Relaxed structures from a DFT study of Mn on Ti's site in TiC (Fm-3m)

They can include metastable forms and reference structures, such as a clean host or a free molecule. Learned potentials proposed many of the starting structures, and made any amorphous part.

A periodic cell (C64MnTi63, net moment 2.3 μB), relaxed in PBEsol:
128
Lattice="0 8.5862 8.5862 8.5862 0 8.5862 8.5862 8.5862 0" pbc="T T T"
Mn 0 0 0
Ti 2.139 2.139 0
Ti 4.293 4.293 0
Ti 6.448 6.448 0
Ti 2.139 0 2.139
Ti 0 2.139 2.139
C 2.14 2.14 2.14
Ti 4.292 2.146 2.146
Ti 2.146 4.292 2.146
C 4.293 4.293 2.146
Ti 6.44 4.294 2.146
Ti 4.294 6.44 2.146
C 6.446 6.446 2.14
Ti 8.586 6.448 2.139
Ti 6.448 8.586 2.139
C 8.586 8.586 2.108
Ti 4.293 0 4.293
Ti 2.146 2.146 4.292
C 4.293 2.146 4.293
Ti 6.44 2.146 4.294
Ti 0 4.293 4.293
C 2.146 4.293 4.293
Ti 4.293 4.293 4.293
C 6.441 4.293 4.293
Ti 8.586 4.293 4.293
Ti 2.146 6.44 4.294
C 4.293 6.441 4.293
Ti 6.44 6.44 4.292
C 8.586 6.441 4.29
Ti 10.732 6.44 4.292
Ti 4.293 8.586 4.293
C 6.441 8.586 4.29
Ti 8.586 8.586 4.277
C 10.732 8.586 4.29
Ti 6.44 10.732 4.292
C 8.586 10.732 4.29
Ti 6.448 0 6.448
Ti 4.294 2.146 6.44
C 6.446 2.14 6.446
Ti 8.586 2.139 6.448
Ti 2.146 4.294 6.44
C 4.293 4.293 6.441
Ti 6.44 4.292 6.44
C 8.586 4.29 6.441
Ti 10.732 4.292 6.44
Ti 0 6.448 6.448
C 2.14 6.446 6.446
Ti 4.292 6.44 6.44
C 6.44 6.44 6.44
Ti 8.586 6.439 6.439
C 10.732 6.44 6.44
Ti 12.88 6.44 6.44
Ti 2.139 8.586 6.448
C 4.29 8.586 6.441
Ti 6.439 8.586 6.439
C 8.586 8.586 6.434
Ti 10.734 8.586 6.439
C 12.883 8.586 6.441
Ti 4.292 10.732 6.44
C 6.44 10.732 6.44
Ti 8.586 10.734 6.439
C 10.732 10.732 6.44
Ti 6.44 12.88 6.44
C 8.586 12.883 6.441
Ti 6.448 2.139 8.586
C 8.586 2.108 8.586
Ti 4.293 4.293 8.586
C 6.441 4.29 8.586
Ti 8.586 4.277 8.586
C 10.732 4.29 8.586
Ti 2.139 6.448 8.586
C 4.29 6.441 8.586
Ti 6.439 6.439 8.586
C 8.586 6.434 8.586
Ti 10.734 6.439 8.586
C 12.883 6.441 8.586
C 2.108 8.586 8.586
Ti 4.277 8.586 8.586
C 6.434 8.586 8.586
Ti 8.586 8.586 8.586
C 10.739 8.586 8.586
Ti 12.896 8.586 8.586
C 15.064 8.586 8.586
C 4.29 10.732 8.586
Ti 6.439 10.734 8.586
C 8.586 10.739 8.586
Ti 10.734 10.734 8.586
C 12.883 10.732 8.586
C 6.441 12.883 8.586
Ti 8.586 12.896 8.586
C 10.732 12.883 8.586
C 8.586 15.064 8.586
Ti 6.44 4.292 10.732
C 8.586 4.29 10.732
Ti 4.292 6.44 10.732
C 6.44 6.44 10.732
Ti 8.586 6.439 10.734
C 10.732 6.44 10.732
C 4.29 8.586 10.732
Ti 6.439 8.586 10.734
C 8.586 8.586 10.739
Ti 10.734 8.586 10.734
C 12.883 8.586 10.732
C 6.44 10.732 10.732
Ti 8.586 10.734 10.734
C 10.732 10.732 10.732
Ti 12.88 10.732 10.732
C 15.032 10.727 10.727
C 8.586 12.883 10.732
Ti 10.732 12.88 10.732
C 12.879 12.879 10.732
C 10.727 15.032 10.727
Ti 6.44 6.44 12.88
C 8.586 6.441 12.883
C 6.441 8.586 12.883
Ti 8.586 8.586 12.896
C 10.732 8.586 12.883
C 8.586 10.732 12.883
Ti 10.732 10.732 12.88
C 12.879 10.732 12.879
C 10.732 12.879 12.879
Ti 12.879 12.879 12.879
C 15.027 12.879 12.879
C 12.879 15.027 12.879
C 10.727 10.727 15.032
C 12.879 12.879 15.027
C 15.032 15.032 15.032
C 8.586 8.586 15.064

A periodic cell (C64MnTi63, net moment 2.7 μB), relaxed in r2SCAN:
128
Lattice="0 8.6552 8.6552 8.6552 0 8.6552 8.6552 8.6552 0" pbc="T T T"
Mn 0 0 0
Ti 2.156 2.156 0
Ti 4.328 4.328 0
Ti 6.499 6.499 0
C 8.655 8.655 2.133
Ti 2.156 0 2.156
Ti 0 2.156 2.156
C 2.159 2.159 2.159
Ti 4.327 2.163 2.163
Ti 2.163 4.327 2.163
C 4.328 4.328 2.163
Ti 6.492 4.328 2.163
Ti 4.328 6.492 2.163
C 6.496 6.496 2.159
Ti 8.655 6.499 2.156
Ti 6.499 8.655 2.156
Ti 4.328 0 4.328
Ti 2.163 2.163 4.327
C 4.328 2.163 4.328
Ti 6.492 2.163 4.328
Ti 0 4.328 4.328
C 2.163 4.328 4.328
Ti 4.328 4.328 4.328
C 6.492 4.328 4.328
Ti 8.655 4.328 4.328
Ti 2.163 6.492 4.328
C 4.328 6.492 4.328
Ti 6.492 6.492 4.327
C 8.655 6.493 4.326
Ti 10.818 6.492 4.327
Ti 4.328 8.655 4.328
C 6.493 8.655 4.326
Ti 8.655 8.655 4.318
C 10.818 8.655 4.326
Ti 6.492 10.818 4.327
C 8.655 10.818 4.326
Ti 6.499 0 6.499
Ti 4.328 2.163 6.492
C 6.496 2.159 6.496
Ti 8.655 2.156 6.499
Ti 2.163 4.328 6.492
C 4.328 4.328 6.492
Ti 6.492 4.327 6.492
C 8.655 4.326 6.493
Ti 10.818 4.327 6.492
Ti 0 6.499 6.499
C 2.159 6.496 6.496
Ti 4.327 6.492 6.492
C 6.492 6.492 6.492
Ti 8.655 6.491 6.491
C 10.819 6.492 6.492
Ti 12.984 6.492 6.492
Ti 2.156 8.655 6.499
C 4.326 8.655 6.493
Ti 6.491 8.655 6.491
C 8.655 8.655 6.486
Ti 10.82 8.655 6.491
C 12.985 8.655 6.493
Ti 4.327 10.818 6.492
C 6.492 10.819 6.492
Ti 8.655 10.82 6.491
C 10.819 10.819 6.492
Ti 6.492 12.984 6.492
C 8.655 12.985 6.493
C 8.655 2.133 8.655
Ti 6.499 2.156 8.655
Ti 4.328 4.328 8.655
C 6.493 4.326 8.655
Ti 8.655 4.318 8.655
C 10.818 4.326 8.655
Ti 2.156 6.499 8.655
C 4.326 6.493 8.655
Ti 6.491 6.491 8.655
C 8.655 6.486 8.655
Ti 10.82 6.491 8.655
C 12.985 6.493 8.655
C 2.133 8.655 8.655
Ti 4.318 8.655 8.655
C 6.486 8.655 8.655
Ti 8.655 8.655 8.655
C 10.824 8.655 8.655
Ti 12.992 8.655 8.655
C 15.177 8.655 8.655
C 4.326 10.818 8.655
Ti 6.491 10.82 8.655
C 8.655 10.824 8.655
Ti 10.82 10.82 8.655
C 12.985 10.818 8.655
C 6.493 12.985 8.655
Ti 8.655 12.992 8.655
C 10.818 12.985 8.655
C 8.655 15.177 8.655
Ti 6.492 4.327 10.818
C 8.655 4.326 10.818
Ti 4.327 6.492 10.818
C 6.492 6.492 10.819
Ti 8.655 6.491 10.82
C 10.819 6.492 10.819
C 4.326 8.655 10.818
Ti 6.491 8.655 10.82
C 8.655 8.655 10.824
Ti 10.82 8.655 10.82
C 12.985 8.655 10.818
C 6.492 10.819 10.819
Ti 8.655 10.82 10.82
C 10.819 10.819 10.819
Ti 12.984 10.818 10.818
C 15.151 10.814 10.814
C 8.655 12.985 10.818
Ti 10.818 12.984 10.818
C 12.983 12.983 10.818
C 10.814 15.151 10.814
Ti 6.492 6.492 12.984
C 8.655 6.493 12.985
C 6.493 8.655 12.985
Ti 8.655 8.655 12.992
C 10.818 8.655 12.985
C 8.655 10.818 12.985
Ti 10.818 10.818 12.984
C 12.983 10.818 12.983
C 10.818 12.983 12.983
Ti 12.983 12.983 12.983
C 15.147 12.983 12.983
C 12.983 15.147 12.983
C 12.983 12.983 15.147
C 8.655 8.655 15.177
C 10.814 10.814 15.151
C 15.151 15.151 15.151

A periodic cell (C64MnTi63, net moment 2.5 μB), relaxed in RPBE:
128
Lattice="0 8.7188 8.7188 8.7188 0 8.7188 8.7188 8.7188 0" pbc="T T T"
Mn 0 0 0
Ti 2.172 2.172 0
Ti 4.359 4.359 0
Ti 6.547 6.547 0
C 8.719 8.719 2.147
Ti 2.172 0 2.172
Ti 0 2.172 2.172
C 2.174 2.174 2.174
Ti 4.359 2.179 2.179
Ti 2.179 4.359 2.179
C 4.359 4.359 2.179
Ti 6.54 4.36 2.179
Ti 4.36 6.54 2.179
C 6.545 6.545 2.174
Ti 8.719 6.547 2.172
Ti 6.547 8.719 2.172
Ti 8.719 8.719 4.347
Ti 4.359 0 4.359
Ti 2.179 2.179 4.359
C 4.359 2.179 4.359
Ti 6.54 2.179 4.36
Ti 0 4.359 4.359
C 2.179 4.359 4.359
Ti 4.359 4.359 4.359
C 6.54 4.359 4.359
Ti 8.719 4.359 4.359
Ti 2.179 6.54 4.36
C 4.359 6.54 4.359
Ti 6.54 6.54 4.359
C 8.719 6.54 4.357
Ti 10.898 6.54 4.359
Ti 4.359 8.719 4.359
C 6.54 8.719 4.357
C 10.897 8.719 4.357
Ti 6.54 10.898 4.359
C 8.719 10.897 4.357
Ti 6.547 0 6.547
Ti 4.36 2.179 6.54
C 6.545 2.174 6.545
Ti 8.719 2.172 6.547
Ti 2.179 4.36 6.54
C 4.359 4.359 6.54
Ti 6.54 4.359 6.54
C 8.719 4.357 6.54
Ti 10.898 4.359 6.54
Ti 0 6.547 6.547
C 2.174 6.545 6.545
Ti 4.359 6.54 6.54
C 6.539 6.539 6.539
Ti 8.719 6.538 6.538
C 10.898 6.539 6.539
Ti 13.079 6.54 6.54
Ti 2.172 8.719 6.547
C 4.357 8.719 6.54
Ti 6.538 8.719 6.538
C 8.719 8.719 6.534
Ti 10.899 8.719 6.538
C 13.081 8.719 6.54
Ti 4.359 10.898 6.54
C 6.539 10.898 6.539
Ti 8.719 10.899 6.538
C 10.898 10.898 6.539
Ti 6.54 13.079 6.54
C 8.719 13.081 6.54
C 8.719 2.147 8.719
Ti 6.547 2.172 8.719
Ti 8.719 4.347 8.719
Ti 4.359 4.359 8.719
C 6.54 4.357 8.719
C 10.897 4.357 8.719
Ti 2.172 6.547 8.719
C 4.357 6.54 8.719
Ti 6.538 6.538 8.719
C 8.719 6.534 8.719
Ti 10.899 6.538 8.719
C 13.081 6.54 8.719
C 2.147 8.719 8.719
Ti 4.347 8.719 8.719
C 6.534 8.719 8.719
Ti 8.719 8.719 8.719
C 10.904 8.719 8.719
Ti 13.09 8.719 8.719
C 15.291 8.719 8.719
C 4.357 10.897 8.719
Ti 6.538 10.899 8.719
C 8.719 10.904 8.719
Ti 10.899 10.899 8.719
C 13.081 10.897 8.719
C 6.54 13.081 8.719
Ti 8.719 13.09 8.719
C 10.897 13.081 8.719
C 8.719 15.291 8.719
Ti 6.54 4.359 10.898
C 8.719 4.357 10.897
Ti 4.359 6.54 10.898
C 6.539 6.539 10.898
Ti 8.719 6.538 10.899
C 10.898 6.539 10.898
C 4.357 8.719 10.897
Ti 6.538 8.719 10.899
C 8.719 8.719 10.904
Ti 10.899 8.719 10.899
C 13.081 8.719 10.897
C 6.539 10.898 10.898
Ti 8.719 10.899 10.899
C 10.898 10.898 10.898
Ti 13.079 10.898 10.898
C 15.264 10.893 10.893
C 8.719 13.081 10.897
Ti 10.898 13.079 10.898
C 13.078 13.078 10.898
C 10.893 15.264 10.893
Ti 6.54 6.54 13.079
C 8.719 6.54 13.081
C 6.54 8.719 13.081
Ti 8.719 8.719 13.09
C 10.897 8.719 13.081
C 8.719 10.897 13.081
Ti 10.898 10.898 13.079
C 13.078 10.898 13.078
C 10.898 13.078 13.078
Ti 13.078 13.078 13.078
C 15.259 13.078 13.078
C 13.078 15.259 13.078
C 8.719 8.719 15.291
C 10.893 10.893 15.264
C 13.078 13.078 15.259
C 15.264 15.264 15.264
